Relaxed structures from a DFT study of S on As's site at the As core of the 30° Shockley partial in GaAs (F-43m)

They can include metastable forms and reference structures, such as a clean host or a free molecule. Learned potentials proposed many of the starting structures, and made any amorphous part.

The defect in the dipole's cell (As287Ga288S, charge +1), relaxed in r2SCAN:
576
Lattice="21.4436 -19.6645 0.9696 20.3312 19.6645 -0.8532 0 0 16.0337" pbc="T T T"
As 12.495 9.403 -0.363
Ga 28.729 10.257 -0.283
As 17.186 6.127 -0.188
As 24.153 6.131 -0.154
Ga 19.507 6.939 -0.155
Ga 26.46 6.952 -0.204
As 19.488 9.396 -0.168
As 26.432 9.407 -0.209
Ga 14.827 10.211 -0.237
Ga 21.806 10.212 -0.161
As 14.856 12.674 -0.207
Ga 17.242 3.671 -0.121
Ga 24.218 3.676 -0.098
As 21.818 12.671 -0.125
Ga 17.186 13.485 -0.137
Ga 24.132 13.493 -0.15
As 24.174 15.949 -0.073
As 17.255 15.943 -0.047
Ga 19.585 16.775 -0.024
As 12.765 -0.435 0.141
Ga 15.065 0.403 0.059
Ga 26.864 -2.859 0.238
Ga 12.936 -2.882 0.285
As 31.644 -3.588 0.396
Ga 10.684 -6.129 0.49
Ga 31.625 -6.072 0.495
As 10.647 -3.674 0.521
As 8.389 -6.967 0.605
Ga 6.156 -2.891 0.737
Ga 33.998 -2.812 0.861
As 6.351 -0.434 0.874
Ga 4.058 0.42 0.949
As 41.218 -0.425 1.102
Ga 38.931 0.413 1.168
As 4.246 2.876 1.2
As 34.163 -0.37 1.291
Ga 6.603 3.67 1.265
As 6.648 6.135 1.359
Ga 34.49 3.749 1.509
As 34.529 6.191 1.542
Ga 8.989 6.928 1.551
Ga 11.33 10.25 1.615
As 11.391 2.79 1.683
As 32.192 2.994 1.68
As 13.678 6.115 1.72
Ga 29.909 7.008 1.674
As 29.891 9.447 1.695
Ga 13.713 3.649 1.799
As 27.622 6.141 1.791
Ga 16.005 6.935 1.801
As 15.997 9.397 1.78
As 22.961 9.394 1.84
Ga 18.321 10.21 1.832
Ga 25.272 10.212 1.806
As 25.269 12.664 1.842
As 18.426 2.856 1.903
As 25.382 2.858 1.91
Ga 20.738 3.67 1.916
Ga 27.68 3.684 1.852
As 20.676 6.125 1.857
Ga 22.989 6.939 1.85
As 18.342 12.67 1.87
Ga 20.662 13.49 1.887
As 23.219 -0.418 2.044
As 30.044 -0.41 1.955
Ga 18.559 0.404 2.04
Ga 25.52 0.404 2.009
As 20.72 15.949 1.973
Ga 23.04 16.784 1.953
As 16.261 -0.417 2.069
Ga 11.529 0.35 2.129
As 18.733 -16.788 2.213
Ga 21.047 -15.957 2.176
As 21.045 -3.684 2.187
Ga 16.392 -2.869 2.204
Ga 23.358 -2.871 2.191
As 21.112 -13.502 2.257
Ga 16.501 -12.667 2.316
Ga 23.434 -12.684 2.264
As 16.506 -10.217 2.338
As 23.455 -10.227 2.293
Ga 18.815 -9.404 2.294
Ga 25.782 -9.416 2.334
As 18.793 -6.951 2.274
As 25.772 -6.958 2.307
Ga 14.152 -6.144 2.344
Ga 21.105 -6.138 2.258
As 14.097 -3.694 2.29
As 28.054 -3.68 2.285
Ga 30.374 -2.823 2.322
Ga 11.871 -9.41 2.449
Ga 28.098 -6.137 2.378
Ga 32.169 0.654 2.386
As 30.452 -10.259 2.48
As 11.85 -6.964 2.465
As 32.794 -6.936 2.534
Ga 7.242 -6.177 2.637
Ga 9.531 -2.851 2.595
As 7.259 -3.74 2.712
Ga 35.134 -6.153 2.754
As 35.191 -3.693 2.845
Ga 37.545 -2.893 2.933
As 2.874 -0.414 2.943
Ga 7.493 0.408 2.916
Ga 0.579 0.419 3.014
As 37.788 -0.438 3.153
As 9.63 -0.55 3.299
Ga 35.504 0.366 3.259
As 7.755 2.85 3.286
As 35.618 2.855 3.466
Ga 10.136 3.586 3.602
As 10.156 6.074 3.59
Ga 33.378 7.002 3.56
As 12.493 9.403 3.646
Ga 31.086 3.851 3.693
As 31.051 6.266 3.683
Ga 12.484 6.926 3.696
Ga 28.735 10.224 3.725
As 14.929 2.837 3.837
As 28.842 2.862 3.844
As 17.186 6.125 3.82
Ga 26.462 6.948 3.801
As 19.486 9.394 3.839
As 26.43 9.398 3.798
Ga 14.823 10.216 3.772
Ga 21.803 10.21 3.847
As 14.847 12.682 3.803
As 21.913 2.853 3.93
Ga 17.243 3.669 3.888
Ga 24.217 3.67 3.908
As 24.156 6.125 3.852
Ga 19.506 6.937 3.853
As 21.812 12.668 3.883
Ga 17.177 13.487 3.876
Ga 24.124 13.49 3.859
As 24.165 15.947 3.939
As 19.754 -0.416 4.047
Ga 22.052 0.4 4.034
Ga 28.916 0.38 3.979
As 17.237 15.947 3.973
Ga 19.566 16.778 3.988
As 12.844 -0.438 4.144
As 26.63 -0.421 4.056
Ga 15.123 0.387 4.085
As 22.192 -16.783 4.173
Ga 17.579 -15.963 4.231
Ga 24.525 -15.957 4.18
As 17.572 -3.687 4.207
As 24.534 -3.691 4.219
Ga 19.874 -2.869 4.179
As 17.644 -13.505 4.305
As 24.592 -13.5 4.267
Ga 19.955 -12.683 4.267
Ga 26.928 -12.694 4.327
As 19.971 -10.226 4.296
Ga 22.288 -9.411 4.292
As 15.326 -6.96 4.334
As 22.271 -6.955 4.272
Ga 17.63 -6.14 4.277
Ga 24.592 -6.146 4.296
Ga 12.947 -2.885 4.309
Ga 26.853 -2.867 4.254
As 13.044 -10.226 4.428
As 26.956 -10.228 4.35
Ga 15.349 -9.408 4.351
As 29.3 -6.934 4.409
As 31.66 -3.585 4.401
Ga 29.289 -9.41 4.459
Ga 10.713 -6.206 4.518
Ga 31.63 -6.07 4.501
As 10.683 -3.779 4.535
As 8.398 -7 4.613
Ga 6.142 -2.876 4.738
Ga 34.038 -2.848 4.855
As 6.259 -0.411 4.88
Ga 32.251 0.65 4.869
Ga 3.994 0.428 4.986
As 41.171 -0.42 5.118
Ga 38.876 0.414 5.202
As 4.227 2.883 5.217
As 34.375 -0.434 5.286
Ga 6.582 3.693 5.275
As 6.639 6.15 5.378
Ga 34.51 3.755 5.484
As 34.535 6.195 5.546
As 32.227 2.975 5.644
Ga 8.985 6.93 5.556
Ga 11.327 10.253 5.623
As 11.374 2.768 5.682
As 13.672 6.102 5.725
Ga 29.904 7.003 5.716
As 29.893 9.437 5.719
Ga 13.708 3.632 5.798
Ga 27.671 3.683 5.831
As 27.616 6.138 5.8
Ga 16 6.928 5.807
As 15.992 9.39 5.786
As 22.958 9.389 5.847
Ga 18.318 10.203 5.84
Ga 25.268 10.2 5.813
As 25.259 12.65 5.848
As 18.438 2.856 5.909
As 25.374 2.855 5.919
Ga 20.746 3.67 5.924
As 20.679 6.124 5.864
Ga 22.991 6.936 5.856
As 18.337 12.663 5.876
Ga 20.655 13.484 5.894
As 30.24 -0.353 5.952
Ga 18.616 0.405 6.047
Ga 25.483 0.4 6.045
As 20.706 15.942 5.978
Ga 23.018 16.78 5.956
As 16.339 -0.426 6.07
As 23.192 -0.422 6.068
Ga 11.617 0.338 6.148
As 18.718 -16.786 6.225
Ga 21.035 -15.955 6.185
As 21.042 -3.686 6.199
Ga 16.422 -2.878 6.212
Ga 23.353 -2.874 6.202
As 21.107 -13.499 6.266
Ga 16.506 -12.666 6.322
Ga 23.429 -12.678 6.272
As 16.507 -10.217 6.348
As 23.455 -10.221 6.301
Ga 18.816 -9.404 6.304
Ga 25.783 -9.41 6.344
As 18.791 -6.952 6.285
As 25.779 -6.949 6.316
Ga 21.103 -6.14 6.269
As 14.135 -3.72 6.285
As 28.077 -3.659 6.29
Ga 30.403 -2.787 6.321
Ga 14.173 -6.169 6.352
Ga 28.108 -6.123 6.386
As 30.45 -10.258 6.49
Ga 11.89 -9.471 6.46
As 11.891 -7.046 6.467
As 32.79 -6.934 6.545
Ga 7.232 -6.204 6.631
Ga 9.547 -3.028 6.593
As 7.232 -3.766 6.709
Ga 35.128 -6.151 6.774
As 35.175 -3.69 6.881
Ga 7.333 0.417 6.937
Ga 37.523 -2.879 6.954
As 2.813 -0.418 6.953
Ga 0.543 0.425 7.018
As 9.515 -0.628 7.188
As 37.708 -0.417 7.203
Ga 35.41 0.444 7.343
As 7.752 2.841 7.285
As 35.597 2.904 7.487
Ga 10.148 3.584 7.608
As 10.153 6.07 7.595
Ga 33.38 6.978 7.579
Ga 31.087 3.727 7.683
As 31.071 6.177 7.685
Ga 12.484 6.924 7.699
As 12.492 9.401 7.652
Ga 28.726 10.228 7.732
As 14.943 2.844 7.838
As 28.813 2.883 7.844
As 17.191 6.129 7.826
Ga 26.457 6.939 7.813
As 19.485 9.395 7.848
As 26.427 9.39 7.807
Ga 14.824 10.209 7.779
As 14.851 12.672 7.81
Ga 28.998 0.438 7.917
As 21.914 2.852 7.943
Ga 17.254 3.674 7.891
Ga 24.218 3.672 7.919
As 24.15 6.125 7.863
Ga 19.509 6.939 7.861
Ga 21.802 10.207 7.855
As 21.805 12.664 7.891
Ga 17.181 13.483 7.881
Ga 24.116 13.481 7.863
As 24.141 15.936 7.94
As 26.696 -0.41 8.035
As 17.243 15.942 7.972
Ga 19.57 16.776 7.997
As 12.951 -0.461 8.096
As 19.747 -0.417 8.082
Ga 15.199 0.402 8.054
Ga 22.041 0.399 8.063
As 22.181 -16.78 8.182
Ga 17.577 -15.956 8.248
Ga 24.511 -15.946 8.188
As 17.577 -3.692 8.226
As 24.541 -3.684 8.227
Ga 19.877 -2.87 8.195
As 17.64 -13.499 8.318
As 24.585 -13.492 8.278
Ga 19.953 -12.68 8.279
Ga 26.921 -12.687 8.343
As 19.971 -10.223 8.306
Ga 22.289 -9.408 8.303
As 22.274 -6.952 8.281
Ga 17.631 -6.145 8.293
Ga 24.596 -6.142 8.304
Ga 12.988 -2.916 8.291
Ga 26.862 -2.859 8.255
As 26.952 -10.224 8.363
Ga 15.346 -9.419 8.366
As 15.328 -6.97 8.354
As 29.296 -6.935 8.419
As 31.644 -3.586 8.413
As 13.043 -10.246 8.46
Ga 29.287 -9.41 8.468
Ga 10.736 -6.305 8.489
Ga 31.625 -6.07 8.512
As 10.758 -3.899 8.487
As 8.395 -7.004 8.612
Ga 6.11 -2.897 8.731
Ga 33.999 -2.81 8.879
As 6.142 -0.426 8.887
Ga 3.904 0.443 8.99
As 41.192 -0.424 9.133
Ga 38.913 0.414 9.193
As 4.217 2.886 9.221
As 34.169 -0.368 9.309
Ga 6.586 3.677 9.281
As 6.638 6.138 9.387
Ga 34.491 3.748 9.533
As 34.529 6.189 9.573
Ga 8.985 6.922 9.564
Ga 11.328 10.248 9.631
As 11.425 2.801 9.679
As 32.192 2.993 9.7
As 13.686 6.125 9.729
Ga 29.909 6.999 9.694
As 29.893 9.437 9.714
As 9.57 -0.629 9.75
Ga 13.739 3.665 9.8
As 27.621 6.136 9.81
Ga 16.012 6.941 9.815
As 15.998 9.4 9.797
Ga 18.322 10.211 9.85
Ga 25.271 10.206 9.819
As 25.267 12.657 9.849
As 18.432 2.856 9.92
As 25.381 2.857 9.929
Ga 20.742 3.671 9.933
Ga 27.68 3.68 9.871
As 20.677 6.125 9.874
Ga 22.989 6.938 9.867
As 22.961 9.392 9.856
As 18.338 12.67 9.888
Ga 20.658 13.487 9.905
As 30.045 -0.409 9.973
Ga 11.76 0.379 10.035
Ga 25.52 0.403 10.031
As 20.708 15.945 9.991
Ga 23.023 16.778 9.968
As 16.295 -0.42 10.103
As 23.218 -0.419 10.073
Ga 18.584 0.406 10.074
As 18.723 -16.787 10.234
Ga 21.035 -15.953 10.197
As 21.046 -3.684 10.213
Ga 16.418 -2.873 10.225
Ga 23.359 -2.872 10.212
As 21.106 -13.499 10.277
Ga 16.501 -12.668 10.338
Ga 23.427 -12.679 10.285
As 23.452 -10.223 10.312
Ga 18.816 -9.405 10.316
As 18.794 -6.952 10.3
As 25.771 -6.956 10.327
Ga 21.106 -6.139 10.28
As 14.13 -3.714 10.302
As 28.053 -3.679 10.303
Ga 30.374 -2.823 10.34
As 16.506 -10.219 10.364
Ga 25.779 -9.414 10.356
Ga 14.166 -6.164 10.364
Ga 28.097 -6.136 10.397
Ga 9.564 -3.005 10.413
Ga 32.171 0.653 10.404
As 30.45 -10.263 10.497
Ga 11.885 -9.451 10.485
As 11.876 -7.017 10.504
As 32.793 -6.938 10.551
Ga 7.24 -6.193 10.631
As 7.254 -3.751 10.686
Ga 35.133 -6.154 10.773
Ga 7.5 0.393 10.781
As 35.189 -3.694 10.864
Ga 37.542 -2.893 10.955
As 2.817 -0.421 10.991
Ga 0.539 0.423 11.057
As 37.785 -0.439 11.182
Ga 35.503 0.364 11.284
As 7.799 2.815 11.272
As 35.617 2.852 11.489
Ga 10.171 3.58 11.607
As 10.163 6.067 11.6
Ga 33.378 7.006 11.595
Ga 31.087 3.852 11.713
As 31.051 6.267 11.705
Ga 12.49 6.925 11.708
As 12.494 9.402 11.662
Ga 28.738 10.233 11.738
As 14.929 2.851 11.849
As 17.188 6.127 11.836
Ga 26.463 6.953 11.819
As 26.433 9.405 11.814
Ga 14.824 10.216 11.789
As 14.847 12.681 11.821
As 21.912 2.855 11.95
As 28.843 2.863 11.863
Ga 17.248 3.671 11.903
Ga 24.216 3.672 11.927
As 24.157 6.128 11.87
Ga 19.508 6.939 11.871
As 19.489 9.396 11.856
Ga 21.806 10.212 11.864
As 21.818 12.67 11.898
Ga 17.179 13.486 11.895
Ga 24.133 13.491 11.868
As 24.178 15.948 11.94
Ga 28.917 0.382 11.998
As 17.239 15.945 11.993
Ga 19.569 16.776 12.012
As 12.795 -0.444 12.123
As 19.746 -0.414 12.09
As 26.632 -0.421 12.076
Ga 15.091 0.404 12.073
Ga 22.046 0.402 12.065
As 22.184 -16.781 12.194
Ga 24.517 -15.951 12.202
As 17.571 -3.684 12.24
As 24.535 -3.69 12.239
Ga 19.874 -2.867 12.205
Ga 17.576 -15.963 12.254
As 17.643 -13.505 12.327
As 24.587 -13.496 12.29
Ga 19.953 -12.683 12.289
As 19.971 -10.226 12.317
Ga 22.288 -9.411 12.314
As 22.272 -6.955 12.293
Ga 17.629 -6.138 12.303
Ga 24.592 -6.145 12.316
Ga 12.958 -2.893 12.289
Ga 26.853 -2.867 12.273
Ga 26.926 -12.696 12.355
As 26.955 -10.231 12.372
Ga 15.348 -9.404 12.378
As 15.323 -6.956 12.368
As 29.3 -6.937 12.426
As 31.659 -3.587 12.418
As 13.043 -10.219 12.479
Ga 29.289 -9.412 12.476
Ga 10.696 -6.165 12.492
Ga 31.63 -6.072 12.518
As 10.67 -3.709 12.47
As 8.394 -6.986 12.619
Ga 6.158 -2.884 12.725
As 6.361 -0.423 12.835
Ga 34.037 -2.85 12.874
Ga 32.251 0.649 12.888
Ga 4.062 0.419 12.958
As 41.167 -0.423 13.164
Ga 38.875 0.413 13.236
As 4.251 2.874 13.221
As 34.372 -0.437 13.308
Ga 6.616 3.65 13.282
As 6.653 6.12 13.389
Ga 34.509 3.754 13.506
As 34.537 6.194 13.571
Ga 8.991 6.922 13.569
Ga 11.329 10.25 13.64
As 11.382 2.783 13.706
As 32.227 2.974 13.663
As 13.673 6.108 13.742
Ga 29.905 7.019 13.734
As 29.889 9.458 13.738
Ga 13.717 3.642 13.818
Ga 27.672 3.69 13.849
As 27.619 6.147 13.818
Ga 16.003 6.93 13.824
As 15.996 9.392 13.803
Ga 25.277 10.217 13.829
As 18.428 2.858 13.93
As 25.376 2.859 13.937
Ga 20.741 3.671 13.943
As 20.679 6.126 13.882
Ga 22.992 6.942 13.873
As 22.966 9.398 13.864
Ga 18.322 10.206 13.857
As 18.346 12.666 13.893
As 25.275 12.672 13.861
Ga 20.667 13.488 13.911
As 30.241 -0.354 13.969
As 20.73 15.946 13.993
Ga 23.052 16.782 13.97
As 16.251 -0.413 14.102
As 23.195 -0.421 14.089
Ga 11.636 0.363 14.128
Ga 18.556 0.406 14.071
Ga 25.485 0.404 14.064
As 18.72 -16.788 14.246
Ga 21.036 -15.957 14.208
As 21.041 -3.685 14.221
Ga 16.394 -2.865 14.231
Ga 23.353 -2.873 14.222
S 9.518 -0.613 14.223
As 21.108 -13.501 14.286
Ga 16.506 -12.663 14.343
Ga 23.43 -12.68 14.295
As 23.457 -10.222 14.32
Ga 18.816 -9.403 14.324
As 18.792 -6.951 14.307
As 25.781 -6.949 14.333
Ga 21.104 -6.139 14.289
As 14.098 -3.69 14.31
As 28.078 -3.661 14.307
Ga 30.403 -2.788 14.339
As 16.508 -10.215 14.371
Ga 25.784 -9.409 14.362
Ga 14.151 -6.142 14.371
Ga 28.109 -6.124 14.402
As 30.452 -10.264 14.504
Ga 11.868 -9.398 14.486
As 11.843 -6.946 14.498
Ga 9.546 -2.925 14.522
As 32.79 -6.937 14.562
Ga 7.25 -6.173 14.645
As 7.252 -3.722 14.713
Ga 35.129 -6.153 14.792
As 35.176 -3.692 14.899
Ga 7.5 0.39 14.903
Ga 37.525 -2.881 14.973
As 2.901 -0.418 14.958
Ga 0.607 0.419 15.033
As 37.704 -0.42 15.228
As 7.809 2.819 15.301
Ga 35.407 0.442 15.364
As 35.6 2.9 15.505
Ga 10.175 3.6 15.648
As 10.16 6.081 15.612
Ga 33.373 6.999 15.59
Ga 31.087 3.733 15.698
As 31.071 6.185 15.7
Ga 12.49 6.927 15.721
Ga 29 0.441 15.933
As 14.922 2.85 15.864
As 28.814 2.887 15.86
As 21.912 2.855 15.959
As 19.729 -0.416 16.087
As 26.7 -0.409 16.05
Ga 22.028 0.401 16.074
As 22.202 -16.783 16.195
Ga 24.534 -15.96 16.202
As 17.559 -3.684 16.24
As 24.544 -3.684 16.243
Ga 19.864 -2.868 16.209
Ga 17.579 -15.958 16.266
As 17.643 -13.501 16.335
As 24.596 -13.503 16.292
Ga 19.955 -12.681 16.297
As 19.974 -10.225 16.323
Ga 22.291 -9.409 16.32
As 22.277 -6.953 16.298
Ga 17.621 -6.138 16.306
Ga 24.598 -6.141 16.321
Ga 26.932 -12.698 16.351
As 26.957 -10.232 16.375
Ga 15.341 -9.405 16.381
As 15.314 -6.954 16.367
As 29.298 -6.938 16.435
As 13.032 -10.217 16.467
Ga 29.289 -9.413 16.482
